Relaxed structures: Pna21 MgGeN2(100) on P-3m1 CaMg2N2(10-11)

2 cells of MgGeN2(100) on 3 of CaMg2N2(10-11), with [011] along [1-10-1]; the film is strained by +2.6% and +2.4% in the plane and −1.6% along its normal. The learned potential PET-MAD placed the film on the substrate, for up to three pairs of terminations. DFT then relaxed up to 6 Å on each side of the interface, with the rest of the substrate held and the rest of the film rigid, and the same atoms of each slab alone.

The interface (21 Ca, 28 Ge, 70 Mg and 98 N atoms), relaxed in r2SCAN+rVV10:
217
Lattice="-5.2847 -6.768 0 5.2847 -6.768 0 0 0 50.4" pbc="T T F"
Mg -0.004 -11.191 6.893
Mg -1.765 -4.423 6.893
Mg 1.758 -4.423 6.893
N -1.764 -10.236 7.428
N 1.759 -10.236 7.428
N -0.002 -3.468 7.428
Ca -3.519 -8.189 7.531
Ca 0.004 -8.189 7.531
Ca 3.527 -8.189 7.531
N -0.003 -13.154 7.864
N -1.765 -6.386 7.864
N 1.759 -6.386 7.864
Mg -3.527 -5.447 8.522
Mg -0.004 -5.446 8.522
Mg 3.519 -5.446 8.522
Mg -1.762 -9.741 9.477
Mg 1.762 -9.741 9.477
Mg 0 -2.973 9.477
N -3.523 -8.79 10.143
N 0 -8.79 10.143
N 3.524 -8.79 10.143
Ca -1.762 -6.901 10.346
Ca 1.761 -6.901 10.346
Ca -0.001 -0.133 10.346
N -3.523 -4.982 10.558
N 0 -4.982 10.558
N 3.523 -4.982 10.558
Mg 0 -10.79 11.177
Mg -1.762 -4.022 11.177
Mg 1.761 -4.022 11.177
Mg -3.523 -8.36 12.223
Mg 0 -8.36 12.223
Mg 3.523 -8.36 12.223
N -1.762 -7.403 12.88
N 1.762 -7.403 12.88
N 0 -0.635 12.88
Ca -3.523 -5.502 13.059
Ca 0 -5.502 13.059
Ca 3.523 -5.502 13.059
N 0 -10.368 13.238
N -1.762 -3.6 13.238
N 1.762 -3.6 13.238
Mg -1.762 -9.412 13.894
Mg 1.762 -9.412 13.894
Mg 0 -2.644 13.894
Mg -1.762 -6.985 14.947
Mg 1.762 -6.985 14.947
Mg 0 -0.217 14.947
N -3.523 -6.028 15.603
N 0 -6.028 15.603
N 3.523 -6.028 15.603
Ca 0 -10.894 15.782
Ca -1.762 -4.127 15.782
Ca 1.762 -4.126 15.782
N -1.762 -8.993 15.961
N 1.762 -8.993 15.961
N 0 -2.225 15.961
Mg -3.523 -8.036 16.617
Mg 0 -8.036 16.617
Mg 3.523 -8.036 16.617
Mg -3.523 -5.609 17.67
Mg 0 -5.609 17.67
Mg 3.523 -5.609 17.67
N 0 -11.42 18.326
N -1.762 -4.652 18.326
N 1.762 -4.652 18.326
Ca -1.762 -9.519 18.506
Ca 1.762 -9.519 18.506
Ca 0 -2.751 18.506
N -3.523 -7.617 18.685
N 0 -7.617 18.685
N 3.523 -7.617 18.685
Mg 0 -13.429 19.341
Mg -1.762 -6.661 19.341
Mg 1.762 -6.661 19.341
Mg 0.054 -11.004 20.38
Mg 1.744 -4.214 20.379
Mg -1.808 -4.269 20.451
N -1.741 -10.007 20.897
N 1.737 -10.068 21.121
N -0.002 -3.337 21.059
Ca 3.531 -8.204 21.235
Ca 0.036 -8.118 21.215
Ca -3.553 -8.037 21.215
N 0.029 -13.011 21.379
N 1.736 -6.26 21.41
N -1.785 -6.221 21.488
Mg 3.558 -5.319 21.923
Mg -0.013 -5.312 22.102
Mg -3.575 -5.339 22.252
Mg -1.793 -9.578 22.858
Mg 0.078 -2.829 23.063
Mg 1.744 -9.544 23.176
N 3.55 -8.748 23.56
N -3.522 -8.547 23.672
N 0.023 -8.614 23.813
N 3.395 -4.753 23.822
Ca 1.884 -6.615 23.893
Ca -1.783 -7.073 24.3
Ca 5.011 -7.047 24.266
N 0.269 -4.749 24.397
Mg -0.303 -10.643 24.599
N -3.625 -4.728 24.55
Mg -1.677 -3.756 24.842
Mg 2.036 -3.539 24.757
Mg 0.515 -8.184 26.224
Ge 0.559 -4.784 26.383
Ge 1.223 -11.332 26.487
N -1.586 -8.096 26.46
N -0.801 -1.263 26.457
N -0.674 -11.164 26.588
Mg -3.976 -8.064 26.601
N -1.174 -4.414 26.796
N 1.707 -3.337 26.933
N 1.761 -9.644 27.097
N 1.302 -6.331 27.154
Mg 3.705 -6.266 27.209
Ge -1.689 -9.743 27.263
Ge -1.633 -2.648 27.321
N -3.746 -6.122 27.398
Mg -1.717 -6.311 27.452
Mg 0.935 -2.991 29.035
Mg 0.961 -9.686 29.062
N -1.207 -9.597 29.064
Ge 0.912 -6.354 29.089
Ge -4.388 -6.286 29.144
N -1.173 -2.745 29.113
N 4.306 -6.397 29.241
N -0.942 -6.454 29.318
N -3.621 -7.892 29.771
N 1.691 -7.86 29.831
Ge -1.734 -8.023 29.931
Ge 3.57 -7.961 29.948
N 1.45 -4.779 30.003
Mg -1.683 -4.589 29.969
Mg 3.575 -4.615 30
N 1.467 -11.515 30.051
N -1.18 -8.139 31.708
N 4.104 -8.139 31.708
Ge 0.915 -11.38 31.835
Mg -4.331 -7.987 31.789
Mg 0.954 -7.987 31.789
Ge 0.915 -4.612 31.835
N -0.966 -11.239 31.923
N -0.966 -4.471 31.923
N 1.678 -9.828 32.538
N 1.678 -3.06 32.538
Ge -1.726 -9.685 32.626
Ge -1.726 -2.917 32.626
Mg -1.69 -6.312 32.671
Mg 3.595 -6.312 32.671
N -3.823 -6.157 32.751
N 1.462 -6.157 32.751
N -1.18 -9.543 34.411
N -1.18 -2.775 34.411
Mg 0.953 -9.695 34.491
Ge -4.369 -6.301 34.536
Ge 0.916 -6.301 34.536
Mg 0.953 -2.927 34.491
N -0.965 -6.444 34.624
N 4.32 -6.444 34.624
N -3.608 -7.854 35.24
N 1.677 -7.854 35.24
Ge -1.727 -7.997 35.326
Ge 3.557 -7.997 35.326
Mg -1.689 -11.371 35.373
Mg -1.688 -4.603 35.373
N 1.463 -11.524 35.453
N 1.463 -4.756 35.453
N -1.18 -8.139 37.112
N 4.104 -8.139 37.112
Ge 0.915 -11.38 37.239
Mg -4.331 -7.987 37.193
Mg 0.954 -7.987 37.193
Ge 0.915 -4.612 37.239
N -0.966 -11.239 37.327
N -0.966 -4.471 37.327
N 1.678 -9.828 37.941
N 1.678 -3.06 37.941
Ge -1.726 -9.685 38.03
Ge -1.726 -2.917 38.03
Mg -1.69 -6.312 38.075
Mg 3.595 -6.312 38.075
N -3.823 -6.157 38.154
N 1.462 -6.157 38.154
N -1.188 -9.543 39.831
N -1.188 -2.775 39.831
Mg 0.955 -9.69 39.91
Ge -4.343 -6.288 39.945
Ge 0.942 -6.288 39.945
Mg 0.955 -2.922 39.91
N -0.944 -6.441 40.021
N 4.341 -6.441 40.021
N -3.599 -7.855 40.631
N 1.686 -7.855 40.631
Ge -1.737 -7.969 40.693
Ge 3.548 -7.969 40.693
Mg -1.69 -4.64 40.71
Mg 3.595 -4.64 40.71
N 1.449 -11.501 40.832
N 1.449 -4.733 40.832
N -1.164 -8.122 42.539
N 4.121 -8.122 42.539
Ge 0.984 -11.478 42.694
N -0.93 -11.271 42.748
Mg -4.326 -7.944 42.674
Mg 0.958 -7.943 42.674
Ge 0.984 -4.71 42.694
N -0.93 -4.503 42.748
Ge -1.829 -9.742 43.044
Ge -1.829 -2.974 43.044
N 1.705 -9.817 43.214
N 1.705 -3.049 43.214
Mg -1.803 -6.287 43.425
Mg 3.482 -6.287 43.425
N -3.801 -6.2 43.524
N 1.484 -6.2 43.524

The strained slab of Pna21 MgGeN2(100) alone (28 Ge, 28 Mg and 56 N atoms), relaxed in r2SCAN+rVV10:
112
Lattice="-5.2847 -6.768 0 5.2847 -6.768 0 0 0 30.24" pbc="T T F"
N -1.149 -8.101 6.539
N 4.135 -8.101 6.539
Mg 0.845 -8.008 6.63
Mg 0.845 -1.24 6.63
N -0.937 -11.26 6.867
N -0.937 -4.492 6.867
Ge 0.817 -11.325 7
Ge 0.817 -4.557 7
N 1.711 -9.793 7.308
N 1.711 -3.025 7.308
Ge -1.659 -9.593 7.36
Mg -1.682 -6.359 7.381
Mg 3.603 -6.359 7.381
Ge -1.659 -2.825 7.36
N -3.8 -6.178 7.521
N 1.485 -6.178 7.521
N -1.201 -9.571 9.229
N -1.201 -2.803 9.229
Mg 0.939 -9.665 9.335
Mg 0.939 -2.897 9.335
N -0.962 -6.445 9.427
N 4.323 -6.445 9.427
Ge -4.384 -6.33 9.356
Ge 0.9 -6.33 9.356
N -3.596 -7.861 10.029
N 1.689 -7.861 10.029
Ge -1.708 -8.013 10.104
Ge 3.577 -8.014 10.104
Mg -1.69 -4.613 10.14
Mg 3.594 -4.613 10.14
N 1.453 -11.527 10.225
N 1.453 -4.759 10.225
N -1.182 -8.142 11.897
N 4.103 -8.142 11.897
Ge 0.913 -11.383 12.024
Mg 0.952 -7.989 11.978
Ge 0.913 -4.615 12.024
Mg 0.952 -1.221 11.978
N -0.967 -11.242 12.112
N -0.967 -4.474 12.112
N 1.677 -9.83 12.727
N 1.677 -3.062 12.727
Ge -1.727 -9.688 12.815
Ge -1.727 -2.92 12.815
Mg -1.692 -6.314 12.86
Mg 3.593 -6.314 12.86
N -3.825 -6.16 12.94
N 1.46 -6.16 12.94
N -1.182 -9.545 14.6
N -1.182 -2.777 14.6
Mg 0.951 -9.698 14.68
Ge -4.37 -6.304 14.725
Ge 0.914 -6.304 14.725
Mg 0.951 -2.93 14.68
N -0.967 -6.447 14.814
N 4.318 -6.447 14.814
N -3.61 -7.857 15.429
N 1.675 -7.857 15.429
Ge -1.729 -8 15.515
Ge 3.556 -8 15.515
N 1.461 -11.527 15.642
N 1.461 -4.759 15.642
Mg -1.69 -4.606 15.562
Mg 3.595 -4.606 15.562
N -1.182 -8.142 17.301
N 4.103 -8.142 17.301
Ge 0.913 -11.383 17.428
Mg 0.952 -7.989 17.382
Ge 0.913 -4.615 17.428
Mg 0.952 -1.221 17.382
N -0.967 -11.242 17.516
N -0.967 -4.474 17.516
N 1.677 -9.83 18.131
N 1.677 -3.062 18.131
Ge -1.727 -9.688 18.219
Ge -1.727 -2.92 18.219
Mg -1.692 -6.314 18.264
Mg 3.593 -6.314 18.264
N -3.825 -6.16 18.344
N 1.46 -6.16 18.344
N -1.19 -9.545 20.02
N -1.189 -2.777 20.02
Mg 0.954 -9.692 20.099
Ge -4.344 -6.29 20.134
Ge 0.94 -6.29 20.134
Mg 0.954 -2.924 20.099
N -0.945 -6.443 20.21
N 4.339 -6.443 20.21
N -3.6 -7.857 20.82
N 1.684 -7.857 20.82
Ge -1.739 -7.971 20.882
Ge 3.546 -7.971 20.882
Mg -1.692 -4.642 20.899
Mg 3.593 -4.642 20.899
N 1.447 -11.504 21.021
N 1.447 -4.736 21.021
N -1.166 -8.124 22.728
N 4.119 -8.124 22.728
Ge 0.982 -11.48 22.883
N -0.932 -11.274 22.937
Mg -4.328 -7.946 22.864
Mg 0.957 -7.946 22.864
Ge 0.982 -4.712 22.883
N -0.932 -4.506 22.937
Ge -1.831 -9.745 23.233
Ge -1.831 -2.977 23.233
N 1.704 -9.82 23.403
N 1.704 -3.052 23.403
Mg -1.804 -6.289 23.614
Mg 3.48 -6.289 23.614
N -3.802 -6.202 23.714
N 1.482 -6.202 23.714
